Relaxed crystal structures

AlGe2As (Pmm2), relaxed in r2SCAN+rVV10:
{"group": "Pmm2", "cell": {"a": 4.002, "b": 12.052, "c": 5.672}, "sites": [["Al", "1a", 0, 0, 0], ["As", "1c", 0.5, 0, 0.2484], ["Al", "2h", 0.5, 0.1682, 0.4902], ["As", "2g", 0, 0.1658, 0.7425], ["Ge", "2g", 0, 0.3383, -0.0208], ["Ge", "2h", 0.5, 0.3307, 0.2278], ["Ge", "1d", 0.5, 0.5, 0.4627], ["Ge", "1b", 0, 0.5, 0.713]]}

Sr2AuAs (Fm-3m), relaxed in r2SCAN+rVV10:
{"group": "Fm-3m", "cell": {"a": 7.561}, "sites": [["Sr", "8c", 0.25, 0.25, 0.25], ["Au", "4b", 0.5, 0.5, 0.5], ["As", "4a", 0, 0, 0]]}

Al2SbAs (P3m1), relaxed in r2SCAN+rVV10:
{"group": "P3m1", "cell": {"a": 4.165, "c": 6.883}, "sites": [["As", "1b", "1/3", "2/3", 0], ["Al", "1b", "1/3", "2/3", 0.3584], ["Sb", "1c", "2/3", "1/3", 0.5045], ["Al", "1c", "2/3", "1/3", 0.8915]]}

Al2SbAs (P63mc), relaxed in r2SCAN+rVV10:
{"group": "P6_3mc", "cell": {"a": 4.173, "c": 13.72}, "sites": [["As", "2a", 0, 0, 0], ["Al", "2a", 0, 0, 0.1791], ["Sb", "2b", "1/3", "2/3", 0.2514], ["Al", "2b", "1/3", "2/3", 0.4456]]}

Al2SbAs (Pmm2), relaxed in r2SCAN+rVV10:
{"group": "Pmm2", "cell": {"a": 4.178, "b": 12.59, "c": 5.885}, "sites": [["Al", "1a", 0, 0, 0], ["As", "1c", 0.5, 0, 0.2372], ["Al", "2h", 0.5, 0.1521, 0.5015], ["As", "2g", 0, 0.1538, 0.736], ["Al", "2g", 0, 0.3178, 0.9663], ["Sb", "2h", 0.5, 0.3213, 0.2352], ["Al", "1d", 0.5, 0.5, 0.4682], ["Sb", "1b", 0, 0.5, 0.7358]]}

Al2SbAs (Pmm2), no spin, relaxed in r2SCAN+rVV10:
{"group": "Pmm2", "cell": {"a": 4.177, "b": 21.021, "c": 5.879}, "sites": [["Al", "1a", 0, 0, 0], ["As", "1c", 0.5, 0, 0.2427], ["Al", "2h", 0.5, 0.0934, 0.5015], ["As", "2g", 0, 0.0929, 0.7415], ["Al", "2g", 0, 0.1844, 0.0047], ["As", "2h", 0.5, 0.1857, 0.2392], ["Al", "2h", 0.5, 0.2836, 0.4704], ["Sb", "2g", 0, 0.2862, 0.7392], ["Al", "2g", 0, 0.3934, 0.973], ["Sb", "2h", 0.5, 0.3922, 0.2386], ["Al", "1d", 0.5, 0.5, 0.4729], ["Sb", "1b", 0, 0.5, 0.7369]]}

Al2SbAs (Pmm2), relaxed in r2SCAN+rVV10:
{"group": "Pmm2", "cell": {"a": 4.177, "b": 21.023, "c": 5.88}, "sites": [["Al", "1a", 0, 0, 0], ["As", "1c", 0.5, 0, 0.2428], ["Al", "2h", 0.5, 0.0935, 0.5013], ["As", "2g", 0, 0.0929, 0.7415], ["Al", "2g", 0, 0.1844, 0.0045], ["As", "2h", 0.5, 0.1857, 0.2391], ["Al", "2h", 0.5, 0.2835, 0.4705], ["Sb", "2g", 0, 0.2862, 0.7392], ["Al", "2g", 0, 0.3935, 0.9731], ["Sb", "2h", 0.5, 0.3922, 0.2387], ["Al", "1d", 0.5, 0.5, 0.4728], ["Sb", "1b", 0, 0.5, 0.7368]]}

Al2SbAs (C2), relaxed in r2SCAN+rVV10:
{"group": "C2", "cell": {"a": 13.22, "b": 5.909, "c": 11.795, "beta": 116.53}, "sites": [["Al", "2a", 0, 0, 0], ["Al", "2b", 0, 0.0646, 0.5], ["Al", "4c", 0.0143, 0.5309, 0.2605], ["Al", "4c", 0.2434, 0.0226, 0.3784], ["Al", "4c", 0.2426, 0.5449, 0.1285], ["Sb", "4c", 0.1204, 0.2811, 0.9344], ["Sb", "4c", 0.1244, 0.782, 0.6832], ["As", "4c", 0.1249, 0.7834, 0.1927], ["As", "4c", 0.13, 0.283, 0.4414]]}
